Relaxed structures from a DFT study of Al on Si's site at the Si core of the basal 90° Shockley partial in SiC (P63mc)

They can include metastable forms and reference structures, such as a clean host or a free molecule. Learned potentials proposed many of the starting structures, and made any amorphous part.

The defect in the dipole's cell (AlC448Si447, net moment 1 μB), relaxed in r2SCAN:
896
Lattice="19.5527 -20.1928 -1.5565 17.7566 20.1928 1.5522 0 0 12.3107" pbc="T T T"
Si 8.975 -2.386 -0.185
C 8.89 -5.503 -0.063
C 17.577 -17.965 -0.015
Si 19.369 -17.342 -0.01
C 19.454 -15.449 -0.011
Si 15.939 -14.794 -0.013
Si 21.243 -14.824 -0.012
C 15.97 -12.905 -0.012
C 21.283 -12.922 -0.013
Si 14.207 -12.273 -0.012
Si 19.512 -12.288 -0.012
Si 24.853 -12.309 -0.02
C 14.205 -10.4 -0.013
C 19.52 -10.396 -0.011
C 24.866 -10.399 -0.014
Si 12.43 -9.789 -0.014
Si 17.743 -9.765 -0.011
Si 23.084 -9.756 -0.012
Si 28.433 -9.759 -0.017
C 12.412 -7.915 -0.019
C 17.72 -7.873 -0.01
C 23.075 -7.847 -0.009
C 28.443 -7.831 -0.01
Si 8.883 -7.352 -0.035
Si 14.171 -7.282 -0.012
Si 19.49 -7.241 -0.009
Si 24.858 -7.198 -0.009
Si 30.236 -7.206 -0.015
C 14.13 -5.405 -0.008
C 19.436 -5.351 -0.006
C 24.825 -5.293 -0.003
C 30.267 -5.295 -0.017
Si 10.645 -4.886 -0.019
Si 5.409 -4.811 -0.022
Si 15.874 -4.748 -0.005
Si 21.202 -4.708 -0.007
Si 32.085 -4.691 -0.01
Si 26.613 -4.605 0.036
C 10.653 -3.055 -0.009
C 5.492 -2.925 -0.019
C 15.774 -2.857 0.002
C 21.086 -2.811 -0.008
C 32.183 -2.784 -0.007
Si 13.989 -2.254 0.004
Si 3.791 -2.238 0.01
Si 19.268 -2.2 -0.003
Si 24.675 -2.143 0.026
Si 30.39 -2.127 -0.041
C 13.786 -0.366 0.028
C 19.06 -0.313 0.001
C 36.01 -0.304 -0.006
C 4.055 -0.345 0.07
Si 5.932 0.244 0.122
Si 11.992 0.229 0.072
C 26.519 -2.711 0.157
Si 27.229 0.566 0.268
Si 9.406 0.205 1.202
C 8.073 -3.027 1.362
C 8.968 2.096 1.413
C 20.23 -17.98 1.532
C 22.119 -15.466 1.529
C 16.804 -15.433 1.526
Si 23.92 -14.851 1.521
Si 18.584 -14.809 1.526
C 13.326 -12.882 1.527
C 18.622 -12.913 1.526
C 23.953 -12.939 1.521
Si 16.857 -12.281 1.526
Si 22.178 -12.296 1.525
C 11.549 -10.409 1.526
C 16.86 -10.398 1.527
C 22.19 -10.395 1.527
C 27.54 -10.409 1.522
Si 9.773 -9.805 1.523
Si 15.085 -9.775 1.527
Si 20.409 -9.762 1.528
Si 25.761 -9.754 1.525
C 9.765 -7.941 1.511
C 15.063 -7.893 1.526
C 20.39 -7.863 1.53
C 25.762 -7.833 1.53
Si 11.53 -7.324 1.526
Si 16.824 -7.256 1.529
Si 22.168 -7.227 1.53
Si 27.55 -7.188 1.534
C 6.257 -5.455 1.515
C 11.509 -5.463 1.529
C 16.772 -5.371 1.533
C 22.117 -5.332 1.533
C 27.557 -5.273 1.547
Si 8.03 -4.876 1.457
Si 13.242 -4.786 1.53
Si 18.527 -4.727 1.533
Si 23.892 -4.678 1.533
Si 29.38 -4.657 1.529
C 2.89 -2.871 1.541
C 13.168 -2.896 1.542
C 18.412 -2.833 1.536
C 23.764 -2.78 1.542
C 29.441 -2.751 1.527
Si 6.374 -2.357 1.526
Si 11.396 -2.31 1.526
Si 16.61 -2.217 1.543
Si 21.938 -2.182 1.538
Si 33.123 -2.177 1.528
C 21.698 -0.293 1.536
C 33.356 -0.281 1.5
Si 19.894 0.328 1.543
Si 35.16 0.336 1.524
Si 29.912 0.408 1.508
Si 25.024 0.538 1.459
C 19.727 2.221 1.545
Si 5.182 2.797 1.544
Si 10.753 2.758 1.515
Si 16.154 2.822 1.547
Si 21.468 2.869 1.544
Si 31.858 2.896 1.54
C 5.248 4.697 1.535
C 10.688 4.66 1.531
C 16.068 4.712 1.543
C 21.397 4.751 1.547
C 31.919 4.781 1.541
Si 7.056 5.308 1.508
Si 12.47 5.316 1.54
Si 17.838 5.356 1.544
Si 28.428 5.462 1.547
C 7.077 7.229 1.526
C 12.444 7.226 1.541
C 17.799 7.251 1.544
C 23.119 7.284 1.548
C 28.426 7.324 1.542
Si 10.655 7.855 1.538
Si 16.013 7.87 1.543
Si 21.341 7.889 1.545
Si 26.651 7.919 1.547
C 10.658 9.772 1.541
C 16.008 9.764 1.544
C 21.329 9.766 1.542
C 26.644 9.778 1.538
Si 14.23 10.402 1.543
Si 19.558 10.397 1.543
Si 24.868 10.385 1.54
C 14.253 12.308 1.546
C 19.573 12.287 1.544
C 24.866 12.252 1.535
Si 16.041 12.929 1.546
Si 21.348 12.9 1.542
C 16.098 14.824 1.549
C 21.39 14.781 1.542
Si 17.893 15.45 1.549
Si 27.619 -2.121 1.592
C 11.156 -0.421 1.593
C 1.345 -0.317 1.55
C 16.393 -0.331 1.56
Si 3.152 0.303 1.567
Si 14.571 0.285 1.584
C 3.353 2.194 1.55
C 14.383 2.178 1.551
C 30.076 2.294 1.553
C 24.926 2.376 1.556
Si 26.676 2.998 1.607
C 26.665 4.848 1.572
Si 23.146 5.407 1.553
C 18.008 17.346 1.555
Si 16.259 17.993 1.552
C 28.075 -0.234 1.706
C 6.746 -0.522 1.758
C 8.278 -0.526 2.471
Si 8.809 -2.357 2.906
Si 8.883 -7.338 3.045
C 8.879 -5.479 3.02
Si 10.618 -4.83 3.05
C 24.405 -0.245 3.022
C 30.789 -0.25 3.001
Si 32.55 0.362 3.044
Si 7.942 2.72 2.972
C 7.954 4.642 3.026
C 17.571 -17.965 3.063
Si 19.365 -17.342 3.068
C 19.451 -15.449 3.066
Si 15.949 -14.782 3.066
Si 21.241 -14.823 3.065
C 15.976 -12.898 3.066
C 21.281 -12.921 3.064
Si 14.209 -12.276 3.068
Si 19.511 -12.288 3.066
Si 24.855 -12.312 3.058
C 14.207 -10.404 3.066
C 19.52 -10.396 3.067
C 24.867 -10.4 3.064
Si 12.432 -9.793 3.064
Si 17.742 -9.767 3.067
Si 23.085 -9.757 3.066
Si 28.433 -9.761 3.064
C 12.418 -7.925 3.059
C 17.719 -7.874 3.068
C 23.076 -7.846 3.069
C 28.443 -7.834 3.073
Si 14.173 -7.283 3.063
Si 19.489 -7.242 3.069
Si 24.859 -7.2 3.068
Si 30.235 -7.207 3.074
C 14.133 -5.406 3.065
C 19.433 -5.353 3.072
C 24.83 -5.29 3.07
C 30.263 -5.289 3.082
Si 5.41 -4.817 3.064
Si 15.874 -4.746 3.072
Si 21.198 -4.71 3.072
Si 32.087 -4.698 3.073
Si 26.623 -4.625 3.076
C 5.498 -2.94 3.072
C 10.576 -2.936 3.057
C 15.77 -2.853 3.079
C 21.075 -2.816 3.075
C 32.178 -2.801 3.075
C 26.569 -2.691 3.094
Si 3.787 -2.248 3.08
Si 13.98 -2.247 3.086
Si 19.262 -2.201 3.077
Si 24.68 -2.138 3.051
Si 30.401 -2.121 3.063
C 13.7 -0.366 3.141
C 3.973 -0.35 3.109
C 19.047 -0.315 3.075
C 36 -0.302 3.074
Si 5.766 0.241 3.146
Si 0.503 0.321 3.092
Si 17.247 0.311 3.088
Si 22.538 0.361 3.062
C 6.069 2.131 3.067
C 11.663 2.12 3.087
C 17.071 2.204 3.084
C 22.358 2.248 3.084
C 32.704 2.255 3.073
Si 2.487 2.83 3.092
Si 13.454 2.783 3.09
Si 18.825 2.844 3.081
Si 24.074 2.931 3.113
Si 34.483 2.87 3.074
Si 29.279 3.002 3.094
C 13.378 4.681 3.081
C 18.741 4.731 3.082
C 24.033 4.8 3.1
C 29.299 4.853 3.081
Si 9.759 5.279 3.065
Si 15.157 5.335 3.083
Si 20.499 5.376 3.084
Si 25.783 5.448 3.107
Si 31.071 5.438 3.081
C 9.758 7.207 3.075
C 15.123 7.238 3.082
C 20.463 7.263 3.083
C 25.77 7.313 3.09
Si 7.978 7.864 3.069
Si 13.333 7.86 3.082
Si 18.683 7.879 3.082
Si 23.994 7.906 3.086
Si 29.311 7.921 3.082
C 13.333 9.766 3.083
C 18.673 9.765 3.082
C 23.984 9.772 3.08
Si 11.554 10.418 3.081
Si 16.899 10.399 3.082
Si 22.211 10.392 3.081
C 11.571 12.34 3.086
C 16.92 12.297 3.084
C 22.218 12.271 3.08
Si 13.367 12.95 3.084
Si 18.7 12.918 3.084
Si 23.991 12.87 3.073
C 13.416 14.85 3.086
C 18.755 14.808 3.086
Si 20.54 15.428 3.084
Si 15.224 15.466 3.087
C 15.335 17.366 3.091
Si 18.913 17.979 3.094
Si 11.821 0.22 3.188
C 27.528 2.381 3.151
Si 27.863 0.571 3.451
Si 8.34 0.214 4.293
C 8.059 -3.006 4.496
Si 29.965 0.536 4.476
C 8.796 2.082 4.503
C 20.229 -17.979 4.605
Si 22.036 -17.359 4.61
C 22.118 -15.465 4.603
C 16.803 -15.435 4.605
Si 18.583 -14.81 4.606
Si 23.919 -14.849 4.596
C 13.322 -12.889 4.606
C 18.622 -12.914 4.605
C 23.953 -12.939 4.597
Si 16.857 -12.281 4.606
Si 22.178 -12.295 4.602
C 11.55 -10.409 4.603
C 16.859 -10.398 4.606
C 22.191 -10.395 4.605
C 27.539 -10.412 4.599
Si 9.774 -9.806 4.598
Si 15.085 -9.774 4.605
Si 20.409 -9.761 4.606
Si 25.761 -9.754 4.603
C 9.766 -7.944 4.584
C 15.062 -7.89 4.604
C 20.392 -7.861 4.608
C 25.761 -7.831 4.608
Si 11.529 -7.321 4.589
Si 16.824 -7.256 4.607
Si 22.17 -7.224 4.608
Si 27.546 -7.182 4.613
C 6.258 -5.461 4.597
C 11.508 -5.457 4.582
C 16.771 -5.371 4.61
C 22.124 -5.326 4.61
C 27.535 -5.249 4.624
Si 8.021 -4.867 4.556
Si 13.248 -4.797 4.604
Si 18.525 -4.727 4.612
Si 23.903 -4.673 4.61
Si 29.338 -4.61 4.608
C 2.894 -2.865 4.62
C 13.182 -2.917 4.614
C 18.408 -2.834 4.615
C 23.804 -2.768 4.604
C 29.336 -2.633 4.603
Si 11.416 -2.364 4.627
Si 6.378 -2.298 4.609
Si 16.61 -2.217 4.619
Si 21.947 -2.178 4.608
Si 33.124 -2.178 4.606
C 1.36 -0.317 4.64
C 16.406 -0.331 4.626
C 21.69 -0.295 4.589
C 33.349 -0.283 4.599
Si 14.596 0.287 4.642
Si 19.888 0.328 4.607
Si 35.154 0.336 4.613
Si 25.114 0.387 4.619
C 3.367 2.188 4.634
C 14.399 2.18 4.624
C 19.721 2.22 4.619
C 24.958 2.286 4.638
C 30.138 2.387 4.62
Si 10.684 2.685 4.599
Si 5.202 2.782 4.627
Si 16.161 2.825 4.622
Si 21.461 2.867 4.622
Si 31.89 2.935 4.617
C 10.655 4.619 4.61
C 5.256 4.687 4.615
C 16.073 4.714 4.621
C 21.394 4.752 4.622
C 26.662 4.836 4.648
C 31.939 4.808 4.617
Si 7.064 5.295 4.588
Si 12.453 5.295 4.617
Si 17.84 5.357 4.621
Si 23.14 5.418 4.628
Si 28.426 5.45 4.631
C 7.08 7.221 4.604
C 12.436 7.215 4.618
C 17.8 7.251 4.621
C 23.115 7.291 4.623
C 28.426 7.317 4.622
Si 10.653 7.854 4.614
Si 16.014 7.87 4.62
Si 21.339 7.892 4.622
Si 26.652 7.917 4.626
C 10.658 9.771 4.618
C 16.008 9.765 4.621
C 21.328 9.768 4.62
C 26.644 9.776 4.615
Si 14.23 10.404 4.621
Si 19.557 10.397 4.621
Si 24.869 10.387 4.617
C 14.253 12.31 4.622
C 19.572 12.287 4.622
C 24.868 12.256 4.612
Si 16.041 12.93 4.623
Si 21.347 12.899 4.62
C 16.098 14.824 4.625
C 21.39 14.779 4.621
Si 17.893 15.451 4.626
C 18.007 17.349 4.632
Si 16.256 17.993 4.629
Si 27.379 -2.071 4.672
C 6.594 -0.402 4.688
Si 3.18 0.298 4.666
Si 26.668 2.976 4.68
C 11.026 -0.534 4.837
C 26.888 -0.231 4.798
C 9.484 -0.554 5.513
Si 8.975 -2.385 5.971
C 17.578 -17.965 6.14
Si 19.369 -17.342 6.145
C 19.454 -15.449 6.144
Si 15.939 -14.795 6.143
Si 21.243 -14.824 6.143
C 15.97 -12.905 6.143
C 21.283 -12.922 6.142
Si 14.207 -12.274 6.143
Si 19.512 -12.288 6.143
Si 24.853 -12.31 6.136
C 14.205 -10.401 6.142
C 19.52 -10.396 6.144
C 24.865 -10.399 6.141
Si 12.43 -9.789 6.141
Si 17.743 -9.765 6.144
Si 23.084 -9.756 6.144
Si 28.434 -9.762 6.139
C 12.412 -7.915 6.136
C 17.72 -7.873 6.145
C 23.075 -7.845 6.147
C 28.444 -7.836 6.145
Si 8.883 -7.352 6.12
Si 14.171 -7.282 6.143
Si 19.49 -7.241 6.147
Si 24.859 -7.199 6.149
Si 30.236 -7.208 6.137
C 8.89 -5.503 6.092
C 14.13 -5.405 6.147
C 19.434 -5.351 6.149
C 30.263 -5.292 6.132
Si 10.645 -4.886 6.136
Si 5.409 -4.811 6.134
Si 21.2 -4.708 6.149
Si 32.082 -4.692 6.142
C 10.654 -3.055 6.147
C 5.492 -2.925 6.136
C 21.08 -2.812 6.147
C 32.165 -2.786 6.137
Si 30.372 -2.116 6.129
C 24.23 -0.263 6.113
C 36.007 -0.304 6.146
C 30.637 -0.22 6.077
Si 22.488 0.35 6.138
Si 32.493 0.369 6.123
C 11.69 2.121 6.143
Si 7.953 2.723 6.09
C 7.958 4.645 6.125
Si 9.759 5.283 6.145
Si 7.978 7.863 6.146
C 24.829 -5.287 6.154
Si 15.874 -4.748 6.15
Si 26.621 -4.62 6.185
C 15.774 -2.857 6.159
C 26.564 -2.686 6.229
Si 13.989 -2.254 6.16
Si 3.791 -2.238 6.165
Si 19.264 -2.199 6.152
Si 24.642 -2.124 6.173
C 13.786 -0.366 6.184
C 4.055 -0.345 6.226
C 19.054 -0.313 6.157
Si 11.992 0.229 6.227
Si 0.497 0.322 6.165
Si 17.241 0.311 6.168
C 6.099 2.14 6.183
C 17.068 2.204 6.164
C 22.345 2.247 6.155
C 32.696 2.255 6.153
C 27.514 2.355 6.226
Si 13.466 2.794 6.154
Si 18.824 2.841 6.161
Si 24.063 2.937 6.16
Si 29.268 2.946 6.176
Si 34.48 2.867 6.157
C 13.383 4.687 6.156
C 18.741 4.729 6.161
C 24.027 4.805 6.159
C 29.293 4.82 6.167
Si 15.16 5.338 6.158
Si 20.5 5.374 6.162
Si 25.781 5.447 6.18
Si 31.063 5.426 6.159
C 9.759 7.209 6.152
C 15.125 7.239 6.159
C 20.464 7.263 6.161
C 25.769 7.313 6.166
Si 13.334 7.859 6.156
Si 18.683 7.879 6.161
Si 23.994 7.906 6.162
Si 29.311 7.922 6.159
C 13.335 9.764 6.158
C 18.673 9.765 6.16
C 23.984 9.772 6.157
Si 11.556 10.413 6.158
Si 16.899 10.399 6.16
Si 22.211 10.392 6.158
C 11.576 12.33 6.161
C 16.92 12.297 6.161
C 22.218 12.271 6.158
Si 13.37 12.947 6.163
Si 18.7 12.919 6.161
Si 23.991 12.867 6.153
C 13.419 14.847 6.165
C 18.756 14.809 6.163
Si 20.541 15.431 6.163
Si 15.225 15.465 6.164
C 15.334 17.365 6.167
Si 18.916 17.98 6.174
Si 5.932 0.244 6.277
Si 27.168 0.537 6.531
Si 9.406 0.205 7.357
C 8.073 -3.027 7.518
Si 8.03 -4.876 7.612
Si 25.075 0.536 7.567
C 8.968 2.095 7.568
C 20.231 -17.98 7.687
C 22.119 -15.466 7.684
C 16.806 -15.433 7.681
Si 23.92 -14.851 7.677
Si 18.584 -14.808 7.681
C 13.326 -12.881 7.682
C 18.623 -12.913 7.682
C 23.953 -12.939 7.677
Si 16.857 -12.281 7.681
Si 22.179 -12.295 7.68
C 11.549 -10.408 7.681
C 16.86 -10.398 7.682
C 22.19 -10.396 7.682
C 27.54 -10.41 7.678
Si 9.773 -9.805 7.678
Si 15.085 -9.775 7.682
Si 20.409 -9.762 7.683
Si 25.761 -9.754 7.68
C 9.765 -7.941 7.666
C 15.063 -7.892 7.681
C 20.39 -7.863 7.685
C 25.762 -7.834 7.685
Si 11.53 -7.324 7.681
Si 16.824 -7.256 7.685
Si 22.167 -7.226 7.686
Si 27.551 -7.188 7.689
C 6.257 -5.455 7.671
C 11.509 -5.463 7.685
C 16.772 -5.371 7.688
C 22.116 -5.332 7.688
C 27.559 -5.276 7.697
Si 13.242 -4.786 7.685
Si 18.527 -4.726 7.689
Si 23.891 -4.676 7.693
Si 29.385 -4.661 7.688
C 2.89 -2.87 7.696
C 13.168 -2.896 7.698
C 18.413 -2.832 7.694
C 23.762 -2.781 7.69
C 29.455 -2.763 7.688
Si 6.373 -2.357 7.681
Si 11.397 -2.31 7.682
Si 16.611 -2.217 7.7
Si 21.937 -2.178 7.69
Si 33.126 -2.178 7.678
C 11.156 -0.421 7.748
C 1.343 -0.317 7.704
C 16.395 -0.331 7.718
C 21.689 -0.293 7.691
C 33.359 -0.282 7.653
Si 3.151 0.303 7.722
Si 14.572 0.285 7.741
Si 19.894 0.328 7.699
Si 35.16 0.336 7.677
Si 29.922 0.387 7.68
C 3.352 2.194 7.705
C 14.384 2.178 7.707
C 19.724 2.221 7.699
C 30.083 2.285 7.711
C 24.911 2.39 7.708
Si 5.182 2.797 7.699
Si 10.753 2.758 7.671
Si 16.155 2.821 7.703
Si 21.467 2.866 7.697
Si 31.857 2.893 7.697
C 5.248 4.697 7.69
C 10.688 4.659 7.686
C 16.069 4.712 7.699
C 21.396 4.751 7.701
C 31.921 4.779 7.697
C 26.664 4.852 7.726
Si 7.056 5.308 7.664
Si 12.47 5.316 7.695
Si 17.838 5.355 7.699
Si 23.145 5.409 7.705
Si 28.426 5.461 7.702
C 7.077 7.229 7.682
C 12.444 7.225 7.696
C 17.799 7.25 7.699
C 23.118 7.286 7.701
C 28.426 7.325 7.697
Si 10.655 7.854 7.693
Si 16.013 7.87 7.699
Si 21.341 7.89 7.7
Si 26.651 7.919 7.702
C 10.659 9.77 7.696
C 16.008 9.764 7.699
C 21.329 9.767 7.698
C 26.644 9.779 7.693
Si 14.23 10.401 7.698
Si 19.558 10.397 7.699
Si 24.867 10.385 7.695
C 14.254 12.307 7.7
C 19.573 12.287 7.699
C 24.866 12.252 7.69
Si 16.041 12.929 7.7
Si 21.348 12.9 7.697
C 16.099 14.823 7.702
C 21.391 14.781 7.698
Si 17.893 15.45 7.703
C 18.008 17.346 7.708
Si 16.259 17.993 7.704
Si 27.644 -2.111 7.762
Si 26.662 2.997 7.754
C 6.746 -0.522 7.913
C 28.153 -0.245 7.891
C 8.278 -0.526 8.627
Si 8.809 -2.357 9.061
Si 7.942 2.72 9.127
C 17.573 -17.965 9.22
Si 19.366 -17.341 9.223
C 19.452 -15.449 9.221
Si 15.95 -14.782 9.221
Si 21.241 -14.823 9.221
C 15.977 -12.897 9.222
C 21.282 -12.921 9.219
Si 14.209 -12.275 9.222
Si 19.511 -12.288 9.221
Si 24.855 -12.311 9.213
C 14.207 -10.403 9.221
C 19.52 -10.396 9.222
C 24.867 -10.4 9.219
Si 12.433 -9.793 9.219
Si 17.742 -9.767 9.222
Si 23.084 -9.757 9.221
Si 28.433 -9.758 9.22
C 12.418 -7.925 9.215
C 17.719 -7.874 9.223
C 23.075 -7.848 9.224
C 28.443 -7.831 9.229
Si 8.883 -7.338 9.2
Si 14.174 -7.283 9.219
Si 19.489 -7.242 9.225
Si 24.858 -7.199 9.225
Si 30.237 -7.208 9.228
C 8.879 -5.479 9.175
C 14.133 -5.406 9.22
C 19.434 -5.352 9.228
C 24.827 -5.296 9.226
C 30.271 -5.3 9.233
Si 5.41 -4.817 9.22
Si 10.618 -4.83 9.205
Si 15.874 -4.746 9.227
Si 21.2 -4.709 9.228
Si 32.093 -4.7 9.225
Si 26.615 -4.608 9.219
C 5.497 -2.94 9.228
C 10.576 -2.936 9.212
C 15.771 -2.853 9.235
C 21.082 -2.814 9.232
C 32.207 -2.806 9.221
C 26.529 -2.717 9.156
Si 3.786 -2.248 9.235
Si 13.98 -2.248 9.242
Si 19.267 -2.201 9.234
Si 24.7 -2.132 9.192
Si 30.433 -2.135 9.23
C 19.054 -0.315 9.236
C 30.818 -0.256 9.169
C 36 -0.302 9.229
C 24.403 -0.237 9.158
Si 0.503 0.321 9.247
Si 17.251 0.311 9.246
Si 22.559 0.359 9.204
Si 32.561 0.358 9.206
C 6.068 2.131 9.222
C 11.663 2.12 9.242
C 17.073 2.204 9.24
C 22.353 2.248 9.238
C 32.709 2.254 9.23
Si 2.487 2.83 9.247
Si 13.454 2.783 9.246
Si 18.826 2.843 9.237
Si 34.485 2.87 9.23
Si 29.277 3.001 9.242
C 7.954 4.642 9.181
C 13.378 4.681 9.237
C 18.742 4.73 9.238
C 29.301 4.854 9.236
Si 9.759 5.279 9.22
Si 15.158 5.335 9.239
Si 20.501 5.375 9.239
Si 31.071 5.438 9.235
C 9.758 7.207 9.23
C 15.123 7.238 9.238
C 20.464 7.263 9.239
C 25.769 7.316 9.245
Si 7.978 7.864 9.225
Si 13.334 7.86 9.237
Si 18.683 7.879 9.238
Si 23.993 7.907 9.241
Si 29.311 7.921 9.236
C 13.333 9.765 9.238
C 18.673 9.765 9.237
C 23.983 9.772 9.235
Si 11.554 10.417 9.235
Si 16.899 10.399 9.238
Si 22.211 10.392 9.236
C 11.571 12.338 9.238
C 16.92 12.297 9.239
C 22.217 12.272 9.235
Si 13.368 12.949 9.237
Si 18.7 12.919 9.239
Si 23.991 12.87 9.229
C 13.417 14.848 9.236
C 18.755 14.808 9.241
Si 20.54 15.428 9.239
Si 15.225 15.466 9.24
C 15.337 17.365 9.238
Si 18.912 17.979 9.248
C 13.701 -0.366 9.297
C 3.972 -0.349 9.264
Si 5.766 0.241 9.301
Si 11.821 0.22 9.343
C 27.529 2.386 9.294
Si 24.065 2.94 9.253
C 24.028 4.809 9.254
Si 25.781 5.451 9.258
Si 27.856 0.566 9.593
Si 8.34 0.214 10.449
Si 29.968 0.533 10.624
C 9.766 -7.944 10.739
Si 11.529 -7.321 10.745
C 11.508 -5.457 10.738
Si 8.021 -4.867 10.711
C 8.058 -3.006 10.651
C 21.717 -0.293 10.749
Si 25.114 0.411 10.743
C 8.796 2.082 10.658
Si 7.064 5.295 10.743
C 20.229 -17.979 10.761
Si 22.037 -17.359 10.765
C 22.118 -15.464 10.758
C 16.803 -15.435 10.76
Si 18.583 -14.81 10.761
Si 23.919 -14.849 10.752
C 13.323 -12.887 10.761
C 18.622 -12.913 10.761
C 23.953 -12.939 10.752
Si 16.857 -12.281 10.761
Si 22.178 -12.295 10.757
C 11.55 -10.409 10.758
C 16.859 -10.397 10.762
C 22.19 -10.396 10.76
C 27.539 -10.411 10.755
Si 9.774 -9.806 10.753
Si 15.085 -9.773 10.76
Si 20.41 -9.761 10.761
Si 25.762 -9.752 10.758
C 15.062 -7.89 10.76
C 20.392 -7.86 10.763
C 25.763 -7.83 10.763
Si 16.824 -7.256 10.762
Si 22.171 -7.223 10.763
Si 27.546 -7.166 10.767
C 6.258 -5.461 10.752
C 16.771 -5.371 10.765
C 22.125 -5.325 10.766
C 27.539 -5.233 10.778
Si 13.248 -4.797 10.759
Si 18.526 -4.727 10.767
Si 23.907 -4.67 10.764
Si 29.36 -4.601 10.76
C 2.893 -2.865 10.776
C 13.182 -2.917 10.769
C 18.411 -2.834 10.771
C 23.818 -2.764 10.761
C 29.444 -2.674 10.751
Si 11.415 -2.364 10.782
Si 6.377 -2.298 10.764
Si 16.612 -2.218 10.774
Si 21.964 -2.179 10.764
Si 33.133 -2.18 10.762
Al 27.42 -2.098 10.816
C 6.594 -0.402 10.843
C 1.359 -0.317 10.795
C 16.407 -0.331 10.782
C 33.358 -0.284 10.761
Si 3.179 0.298 10.821
Si 14.597 0.287 10.797
Si 19.901 0.328 10.766
Si 35.158 0.336 10.771
C 3.367 2.188 10.789
C 14.399 2.18 10.78
C 19.724 2.22 10.776
C 24.947 2.305 10.783
C 30.138 2.389 10.773
Si 10.683 2.685 10.754
Si 5.202 2.782 10.783
Si 16.162 2.825 10.778
Si 21.464 2.867 10.774
Si 31.891 2.936 10.769
Si 26.664 2.983 10.814
C 10.655 4.619 10.766
C 5.256 4.687 10.77
C 16.073 4.714 10.776
C 21.395 4.752 10.779
C 26.662 4.841 10.8
C 31.94 4.809 10.772
Si 12.452 5.296 10.772
Si 17.841 5.357 10.777
Si 23.141 5.419 10.783
Si 28.426 5.453 10.781
C 7.08 7.221 10.76
C 12.436 7.215 10.773
C 17.8 7.251 10.777
C 23.116 7.292 10.781
C 28.426 7.319 10.777
Si 10.652 7.855 10.77
Si 16.014 7.871 10.776
Si 21.339 7.892 10.778
Si 26.652 7.918 10.78
C 10.658 9.772 10.774
C 16.008 9.765 10.776
C 21.328 9.768 10.775
C 26.644 9.777 10.771
Si 14.23 10.404 10.776
Si 19.557 10.397 10.776
Si 24.869 10.387 10.772
C 14.253 12.31 10.777
C 19.572 12.287 10.777
C 24.867 12.256 10.767
Si 16.041 12.93 10.778
Si 21.346 12.899 10.775
C 16.098 14.825 10.779
C 21.389 14.779 10.776
Si 17.893 15.451 10.781
C 18.007 17.349 10.786
Si 16.256 17.993 10.783
C 26.847 -0.168 10.93
C 11.026 -0.534 10.992
C 9.483 -0.554 11.668
C 30.633 -0.22 12.235
Si 7.953 2.723 12.246
C 24.283 -0.258 12.28
Si 0.498 0.322 12.322
Si 17.243 0.311 12.323
Si 22.503 0.36 12.302
Si 32.494 0.369 12.279
C 6.099 2.14 12.339
C 11.69 2.121 12.298
C 17.07 2.203 12.32
C 22.351 2.25 12.315
C 32.695 2.256 12.308
Si 13.466 2.795 12.309
Si 18.826 2.841 12.317
Si 24.068 2.941 12.304
Si 34.48 2.867 12.311
Si 29.276 2.961 12.323
C 7.958 4.645 12.281
C 13.383 4.688 12.312
C 18.742 4.729 12.316
C 24.03 4.805 12.319
C 29.294 4.828 12.32
Si 9.759 5.283 12.3
Si 15.16 5.339 12.313
Si 20.5 5.374 12.317
Si 25.784 5.448 12.333
Si 31.066 5.429 12.312
C 9.759 7.21 12.307
C 15.125 7.24 12.314
C 20.464 7.262 12.317
C 25.77 7.313 12.322
Si 7.978 7.864 12.302
Si 13.334 7.859 12.311
Si 18.683 7.879 12.316
Si 23.994 7.906 12.319
Si 29.311 7.923 12.314
C 13.335 9.764 12.313
C 18.673 9.765 12.315
C 23.984 9.772 12.312
Si 11.556 10.414 12.314
Si 16.898 10.399 12.316
Si 22.211 10.392 12.314
C 11.576 12.33 12.318
C 16.919 12.298 12.317
C 22.218 12.271 12.313
Si 13.369 12.948 12.319
Si 18.7 12.919 12.316
Si 23.991 12.867 12.308
C 13.421 14.847 12.322
C 18.755 14.809 12.319
Si 20.54 15.431 12.318
Si 15.227 15.465 12.32
C 15.341 17.364 12.324
Si 18.914 17.98 12.329
C 27.515 2.376 12.377
